Relaxed point defects in AgZnGaS3 (C2221)

Each is one defect in a periodic cell, named by the atoms that it adds and removes. Nearby atoms may have rearranged, and its site needn't be the most stable one. Unless it was free, the lattice is the bulk crystal's, which may come from another functional.

Ga in place of one Zn atom (Ag8Ga9S24Zn7, charge -1), relaxed in r2SCAN:
48
Lattice="7.9384 -2.8571 -5.5097 7.9384 -2.8571 5.5097 -7.9384 -8.5713 0" pbc="T T T"
S 2.634 -10.108 -4.266
S 7.925 -4.116 -4.124
S 5.179 -7.315 -3.985
Zn 3.887 -11.549 -2.912
Ga 6.626 -8.713 -2.856
Zn 3.875 -5.696 -2.834
Ag 1.377 -8.539 -2.705
Ag 9.257 -5.749 -2.707
Ga 6.612 -2.86 -2.743
S 5.611 -10.463 -1.927
S 5.237 -4.252 -1.572
S -2.736 -7.032 -1.475
S -0.005 -10.178 -1.379
S 7.841 -7.38 -1.413
S 2.691 -6.942 -1.323
S -0.009 -4.344 -1.298
S 10.616 -4.19 -1.276
S 2.715 -1.364 -1.233
Ga 4.512 -8.548 -0.195
Ga 1.381 -5.651 -0.057
Zn 4.002 -2.977 -0.054
Ga 1.335 -11.419 0.021
Ga -6.635 -8.607 -0.027
Ag -1.389 -8.577 0.016
Ga 9.179 -8.55 0.026
Ag 6.474 -5.797 0.013
Zn -3.997 -5.732 0.009
Zn 11.919 -5.611 0.03
Ag -1.484 -2.847 0.093
Ag 6.598 -11.423 0.152
S 2.743 -10.125 1.211
S 10.599 -7.189 1.203
S 0.101 -6.963 1.25
S 2.701 -4.361 1.287
S 7.898 -4.125 1.335
S -2.731 -10.219 1.383
S 7.865 -9.734 1.467
S 5.215 -12.929 1.566
S 5.256 -6.984 1.819
Ag 1.418 -8.587 2.678
Ag 9.289 -5.678 2.744
Ga 6.605 -2.849 2.738
Zn 3.875 -11.403 2.778
Ga 6.573 -8.448 2.881
Zn 3.87 -5.589 2.956
S 0.022 -10.184 4.114
S 5.228 -4.08 4.098
S 2.617 -7.043 4.316

One Ag vacancy (Ag15Ga16S48Zn16, charge -1), relaxed in r2SCAN:
95
Lattice="0 -11.4285 5.5097 -7.9384 -8.5713 -5.5097 7.9384 -2.8571 -11.0193" pbc="T T T"
S -0.001 -12.682 -15.16
Ga -1.33 -11.434 -13.775
S 0.003 -15.893 -12.392
S -0.009 -10.179 -12.394
S 2.723 -12.751 -12.276
S 2.71 -7.041 -12.257
Ga 1.345 -17.152 -11.024
Ag -1.379 -14.274 -11.002
Ga 1.341 -11.424 -11.022
Ag -1.397 -8.571 -10.993
Zn 4.006 -8.585 -11.032
Ag 6.546 -5.728 -11.026
S 2.708 -15.804 -9.779
S 2.689 -10.072 -9.764
S 0.007 -18.397 -9.644
S 0.008 -12.655 -9.631
S 0.008 -6.973 -9.624
S -2.714 -15.813 -9.512
S -2.72 -10.104 -9.498
S 5.22 -7.239 -9.504
Ag 1.393 -20.008 -8.26
Zn 3.94 -17.159 -8.283
Ga -1.331 -17.146 -8.267
Zn -4.013 -14.281 -8.26
Ag 1.373 -14.286 -8.258
Zn 3.914 -11.429 -8.27
Ga 6.612 -8.57 -8.267
Ga -1.307 -11.389 -8.22
Ag 1.295 -8.644 -8.178
Zn -3.944 -8.534 -8.215
Zn 3.905 -5.723 -8.248
S -2.711 -18.487 -7.029
S 5.222 -15.619 -7.031
S -2.714 -12.763 -7.028
S 5.228 -9.909 -7.03
S 5.226 -4.2 -7.023
S -0.007 -15.898 -6.882
S -2.597 -7.133 -6.945
S 2.686 -12.74 -6.751
S -0.145 -10.112 -6.761
S -5.224 -9.909 -6.755
S 2.688 -7.054 -6.749
Ga 1.32 -17.15 -5.493
Zn -3.942 -17.148 -5.512
Ag -1.394 -14.272 -5.498
Zn 3.993 -14.272 -5.526
Zn -3.866 -11.377 -5.475
Ga 1.271 -11.379 -5.534
Ag 6.539 -11.431 -5.505
Ga -6.592 -8.571 -5.513
Zn 3.984 -8.577 -5.514
Ga 1.263 -5.757 -5.476
Zn 4 -2.873 -5.487
S -5.218 -18.674 -4.254
S 2.713 -15.804 -4.273
S -5.213 -12.94 -4.283
S 2.693 -10.089 -4.261
S -5.226 -7.236 -4.269
S -0.145 -7.039 -4.254
S 2.682 -4.404 -4.269
S 0.012 -12.677 -4.123
S -2.595 -10.014 -4.079
S -2.711 -15.822 -4.001
S 5.221 -12.954 -3.994
Ag -6.546 -17.141 -2.75
Zn -4 -14.287 -2.768
Ag -6.548 -11.429 -2.758
Ga -1.349 -11.391 -2.796
Zn 3.906 -11.429 -2.757
Zn -3.942 -8.614 -2.812
Ag 1.299 -8.496 -2.831
Ga -1.304 -5.757 -2.797
Ga -1.36 -17.178 -2.718
Ag 1.377 -14.286 -2.744
Ag 1.382 -2.856 -2.748
S -2.71 -12.752 -1.527
S -2.712 -7.052 -1.522
S 0 -15.895 -1.386
S 0.011 -10.17 -1.39
S -0.005 -4.482 -1.389
S 2.695 -7.063 -1.256
S -5.205 -15.627 -1.239
S 2.716 -12.769 -1.226
Zn -3.869 -17.197 -0.044
Ag -1.398 -14.289 -0.007
Zn -3.934 -11.425 -0.017
Ga 1.329 -11.413 -0.003
Ag -1.386 -8.572 -0.01
Ga 1.341 -5.706 -0.008
S -0.001 -12.676 1.372
S 0.007 -6.96 1.377
S -2.708 -15.818 1.505
S -2.711 -10.091 1.511
Ga -1.325 -11.427 2.751
S -0.002 -10.175 4.134
